Relaxed structures from a DFT study of CH2CNHC adsorbed on Rh(111)

They can include metastable forms and reference structures, such as a clean host or a free molecule. Learned potentials proposed many of the starting structures, and made any amorphous part.

A slab (C3H3NRh64), relaxed in rev-vdW-DF2 with the first 32 atoms held:
71
Lattice="10.7803 0 0 -5.3901 9.336 0 0 0 25" pbc="T T F"
Rh 0 1.556 6
Rh 2.695 1.556 6
Rh 5.39 1.556 6
Rh 8.085 1.556 6
Rh -1.347 3.89 6
Rh 1.347 3.89 6
Rh 4.043 3.89 6
Rh 6.738 3.89 6
Rh -2.695 6.224 6
Rh 0 6.224 6
Rh 2.695 6.224 6
Rh 5.39 6.224 6
Rh -4.043 8.558 6
Rh -1.348 8.558 6
Rh 1.348 8.558 6
Rh 4.043 8.558 6
Rh 1.347 0.778 8.2
Rh 4.043 0.778 8.2
Rh 6.738 0.778 8.2
Rh 9.433 0.778 8.2
Rh 0 3.112 8.2
Rh 2.695 3.112 8.2
Rh 5.39 3.112 8.2
Rh 8.085 3.112 8.2
Rh -1.347 5.446 8.2
Rh 1.347 5.446 8.2
Rh 4.043 5.446 8.2
Rh 6.738 5.446 8.2
Rh -2.695 7.78 8.2
Rh 0 7.78 8.2
Rh 2.695 7.78 8.2
Rh 5.39 7.78 8.2
Rh 2.695 4.679 10.347
Rh 5.385 0.005 10.372
Rh 8.08 0.005 10.367
Rh 10.773 0.001 10.355
Rh -1.352 2.347 10.383
Rh 1.346 2.338 10.363
Rh 6.733 2.34 10.364
Rh 4.037 2.353 10.38
Rh -0.011 4.675 10.36
Rh 5.379 4.666 10.379
Rh 8.088 4.659 10.387
Rh -1.34 6.992 10.374
Rh 1.342 6.994 10.374
Rh 4.051 6.999 10.35
Rh 6.743 6.989 10.362
Rh -2.69 9.332 10.36
Rh -0.017 1.508 12.525
Rh 2.692 1.505 12.521
Rh 5.373 1.572 12.544
Rh 8.07 1.567 12.533
Rh 1.301 3.79 12.527
Rh 6.709 3.89 12.549
Rh -2.718 6.238 12.524
Rh 5.414 6.25 12.525
Rh -4.048 8.556 12.524
Rh -1.347 8.554 12.54
Rh 1.336 8.595 12.543
Rh 4.041 8.568 12.533
Rh 2.695 6.334 12.57
Rh -1.381 3.881 12.668
Rh 4.042 3.889 12.695
Rh -0.004 6.26 12.653
C 2.61 4.793 13.733
C 0.26 5.03 14.21
N 1.542 4.609 14.646
C -0.908 4.366 14.725
H -1.737 5.005 15.045
H -0.759 3.478 15.358
H 1.623 3.936 15.419

A slab (C3H3NRh64), relaxed in rev-vdW-DF2 with the first 32 atoms held:
71
Lattice="10.7803 0 0 -5.3901 9.336 0 0 0 25" pbc="T T F"
Rh 0 1.556 6
Rh 2.695 1.556 6
Rh 5.39 1.556 6
Rh 8.085 1.556 6
Rh -1.347 3.89 6
Rh 1.347 3.89 6
Rh 4.043 3.89 6
Rh 6.738 3.89 6
Rh -2.695 6.224 6
Rh 0 6.224 6
Rh 2.695 6.224 6
Rh 5.39 6.224 6
Rh -4.043 8.558 6
Rh -1.348 8.558 6
Rh 1.348 8.558 6
Rh 4.043 8.558 6
Rh 1.347 0.778 8.2
Rh 4.043 0.778 8.2
Rh 6.738 0.778 8.2
Rh 9.433 0.778 8.2
Rh 0 3.112 8.2
Rh 2.695 3.112 8.2
Rh 5.39 3.112 8.2
Rh 8.085 3.112 8.2
Rh -1.347 5.446 8.2
Rh 1.347 5.446 8.2
Rh 4.043 5.446 8.2
Rh 6.738 5.446 8.2
Rh -2.695 7.78 8.2
Rh 0 7.78 8.2
Rh 2.695 7.78 8.2
Rh 5.39 7.78 8.2
Rh -0.004 0.012 10.345
Rh 2.683 0.004 10.347
Rh 5.387 0 10.362
Rh 8.082 0.005 10.356
Rh -1.341 2.348 10.361
Rh 1.348 2.333 10.381
Rh 4.027 2.324 10.387
Rh 6.731 2.351 10.358
Rh -2.694 4.684 10.377
Rh 0.001 4.683 10.384
Rh 2.689 4.668 10.365
Rh 5.382 4.672 10.368
Rh -4.034 7.009 10.376
Rh -1.353 6.996 10.361
Rh 1.335 6.996 10.378
Rh 4.036 7.005 10.372
Rh -0.05 1.582 12.526
Rh 5.431 1.585 12.525
Rh 8.079 1.568 12.526
Rh -1.355 3.886 12.521
Rh 1.355 3.878 12.547
Rh 4.029 3.882 12.539
Rh 6.731 3.906 12.533
Rh 2.688 6.219 12.537
Rh 5.357 6.216 12.542
Rh -1.24 8.571 12.527
Rh 1.392 8.573 12.522
Rh 4.026 8.568 12.537
Rh -4.145 8.526 12.568
Rh 2.689 1.569 12.694
Rh -2.737 6.221 12.657
Rh 0.021 6.207 12.675
C -2.762 9.216 13.731
C -1.798 7.067 14.211
C -0.638 6.39 14.727
N -2.082 8.385 14.653
H -0.774 5.352 15.046
H 0.054 6.965 15.361
H -1.543 8.792 15.43

A slab (C3H3NRh64), relaxed in rev-vdW-DF2 with the first 32 atoms held:
71
Lattice="10.7803 0 0 -5.3901 9.336 0 0 0 25" pbc="T T F"
Rh 0 1.556 6
Rh 2.695 1.556 6
Rh 5.39 1.556 6
Rh 8.085 1.556 6
Rh -1.347 3.89 6
Rh 1.347 3.89 6
Rh 4.043 3.89 6
Rh 6.738 3.89 6
Rh -2.695 6.224 6
Rh 0 6.224 6
Rh 2.695 6.224 6
Rh 5.39 6.224 6
Rh -4.043 8.558 6
Rh -1.348 8.558 6
Rh 1.348 8.558 6
Rh 4.043 8.558 6
Rh 1.347 0.778 8.2
Rh 4.043 0.778 8.2
Rh 6.738 0.778 8.2
Rh 9.433 0.778 8.2
Rh 0 3.112 8.2
Rh 2.695 3.112 8.2
Rh 5.39 3.112 8.2
Rh 8.085 3.112 8.2
Rh -1.347 5.446 8.2
Rh 1.347 5.446 8.2
Rh 4.043 5.446 8.2
Rh 6.738 5.446 8.2
Rh -2.695 7.78 8.2
Rh 0 7.78 8.2
Rh 2.695 7.78 8.2
Rh 5.39 7.78 8.2
Rh 2.69 0.017 10.389
Rh -1.351 2.339 10.361
Rh 1.341 2.337 10.366
Rh 4.033 2.336 10.368
Rh 6.727 2.338 10.363
Rh -0.009 4.679 10.364
Rh 2.699 4.672 10.35
Rh 5.386 4.678 10.351
Rh 8.076 4.679 10.355
Rh -1.346 7.006 10.388
Rh 1.341 6.99 10.383
Rh 4.024 6.995 10.384
Rh 6.732 7.009 10.369
Rh -0.008 9.331 10.367
Rh 2.683 9.328 10.364
Rh 5.381 9.332 10.365
Rh -0.057 1.524 12.53
Rh 5.425 1.529 12.534
Rh 8.078 1.551 12.527
Rh -1.416 3.885 12.523
Rh 1.217 3.878 12.54
Rh 6.723 3.894 12.53
Rh -2.718 6.232 12.534
Rh 5.379 6.224 12.529
Rh 4.025 8.541 12.531
Rh -4.056 8.576 12.536
Rh -1.367 8.582 12.543
Rh 1.336 8.572 12.529
Rh 4.113 3.874 12.59
Rh 2.707 6.218 12.649
Rh 2.689 1.547 12.723
Rh -0.049 6.238 12.665
C 2.734 3.239 13.782
C 1.736 5.405 14.209
N 1.985 4.07 14.64
C 0.582 6.091 14.727
H 0.723 7.134 15.031
H 1.433 3.671 15.411
H -0.113 5.528 15.368

A slab (C3H3NRh64), relaxed in rev-vdW-DF2 with the first 32 atoms held:
71
Lattice="10.7803 0 0 -5.3901 9.336 0 0 0 25" pbc="T T F"
Rh 0 1.556 6
Rh 2.695 1.556 6
Rh 5.39 1.556 6
Rh 8.085 1.556 6
Rh -1.347 3.89 6
Rh 1.347 3.89 6
Rh 4.043 3.89 6
Rh 6.738 3.89 6
Rh -2.695 6.224 6
Rh 0 6.224 6
Rh 2.695 6.224 6
Rh 5.39 6.224 6
Rh -4.043 8.558 6
Rh -1.348 8.558 6
Rh 1.348 8.558 6
Rh 4.043 8.558 6
Rh 1.347 0.778 8.2
Rh 4.043 0.778 8.2
Rh 6.738 0.778 8.2
Rh 9.433 0.778 8.2
Rh 0 3.112 8.2
Rh 2.695 3.112 8.2
Rh 5.39 3.112 8.2
Rh 8.085 3.112 8.2
Rh -1.347 5.446 8.2
Rh 1.347 5.446 8.2
Rh 4.043 5.446 8.2
Rh 6.738 5.446 8.2
Rh -2.695 7.78 8.2
Rh 0 7.78 8.2
Rh 2.695 7.78 8.2
Rh 5.39 7.78 8.2
Rh -1.353 2.344 10.347
Rh 1.345 2.339 10.348
Rh 4.041 2.349 10.344
Rh 5.379 0.004 10.365
Rh 8.084 0.002 10.365
Rh 6.732 2.346 10.36
Rh -2.699 4.684 10.365
Rh 0.003 4.66 10.379
Rh 2.682 4.659 10.384
Rh 5.384 4.685 10.365
Rh -4.046 7.023 10.39
Rh -1.352 7.002 10.371
Rh 1.342 6.999 10.368
Rh 4.035 7.003 10.367
Rh -5.382 9.33 10.372
Rh -2.712 9.328 10.366
Rh -0.101 1.537 12.522
Rh 2.78 1.524 12.523
Rh 5.399 1.566 12.532
Rh 8.055 1.563 12.53
Rh -1.401 3.919 12.526
Rh 4.074 3.915 12.531
Rh 6.727 3.903 12.529
Rh -2.703 6.247 12.542
Rh 0.006 6.207 12.544
Rh 2.673 6.21 12.539
Rh 5.38 6.247 12.535
Rh -1.335 8.547 12.537
Rh 1.337 8.554 12.528
Rh 4.01 8.551 12.537
Rh 1.336 3.877 12.713
Rh -4.049 8.59 12.76
C 1.355 2.162 13.735
C -4.094 9.29 14.674
N 1.261 1.376 14.85
H -4.103 7.42 15.68
H 1.139 1.775 15.788
C -4.11 8.504 15.769
H -4.13 8.931 16.779

A slab (C3H3NRh64), relaxed in rev-vdW-DF2 with the first 32 atoms held:
71
Lattice="10.7803 0 0 -5.3901 9.336 0 0 0 25" pbc="T T F"
Rh 0 1.556 6
Rh 2.695 1.556 6
Rh 5.39 1.556 6
Rh 8.085 1.556 6
Rh -1.347 3.89 6
Rh 1.347 3.89 6
Rh 4.043 3.89 6
Rh 6.738 3.89 6
Rh -2.695 6.224 6
Rh 0 6.224 6
Rh 2.695 6.224 6
Rh 5.39 6.224 6
Rh -4.043 8.558 6
Rh -1.348 8.558 6
Rh 1.348 8.558 6
Rh 4.043 8.558 6
Rh 1.347 0.778 8.2
Rh 4.043 0.778 8.2
Rh 6.738 0.778 8.2
Rh 9.433 0.778 8.2
Rh 0 3.112 8.2
Rh 2.695 3.112 8.2
Rh 5.39 3.112 8.2
Rh 8.085 3.112 8.2
Rh -1.347 5.446 8.2
Rh 1.347 5.446 8.2
Rh 4.043 5.446 8.2
Rh 6.738 5.446 8.2
Rh -2.695 7.78 8.2
Rh 0 7.78 8.2
Rh 2.695 7.78 8.2
Rh 5.39 7.78 8.2
Rh 0.005 9.335 10.347
Rh 2.694 0.011 10.362
Rh 8.076 0.009 10.364
Rh 10.773 0.009 10.361
Rh 1.344 2.341 10.369
Rh 6.735 2.345 10.36
Rh 9.416 2.337 10.371
Rh 4.045 2.361 10.379
Rh -0.009 4.662 10.37
Rh 2.699 4.664 10.386
Rh 5.378 4.665 10.374
Rh 8.069 4.657 10.387
Rh -1.359 6.996 10.36
Rh 1.346 6.998 10.36
Rh 4.038 7.004 10.36
Rh 6.731 7.002 10.359
Rh 5.308 1.48 12.527
Rh -0.008 1.562 12.539
Rh 2.67 1.557 12.535
Rh -1.342 3.91 12.534
Rh 1.331 3.89 12.54
Rh -2.697 6.245 12.53
Rh -0.017 6.225 12.529
Rh 2.666 6.244 12.525
Rh 5.379 6.292 12.509
Rh -1.364 8.547 12.531
Rh 1.337 8.52 12.522
Rh -4.048 8.576 12.53
Rh 4.032 8.577 12.534
Rh 8.132 1.526 12.65
Rh 3.993 3.934 12.741
Rh 6.695 3.982 12.683
C 6.695 2.213 13.73
C 5.56 3.907 14.385
C 4.377 4.524 14.837
N 6.087 2.725 14.884
H 4.298 5.615 14.864
H 5.687 2.156 15.642
H 3.778 4.003 15.597
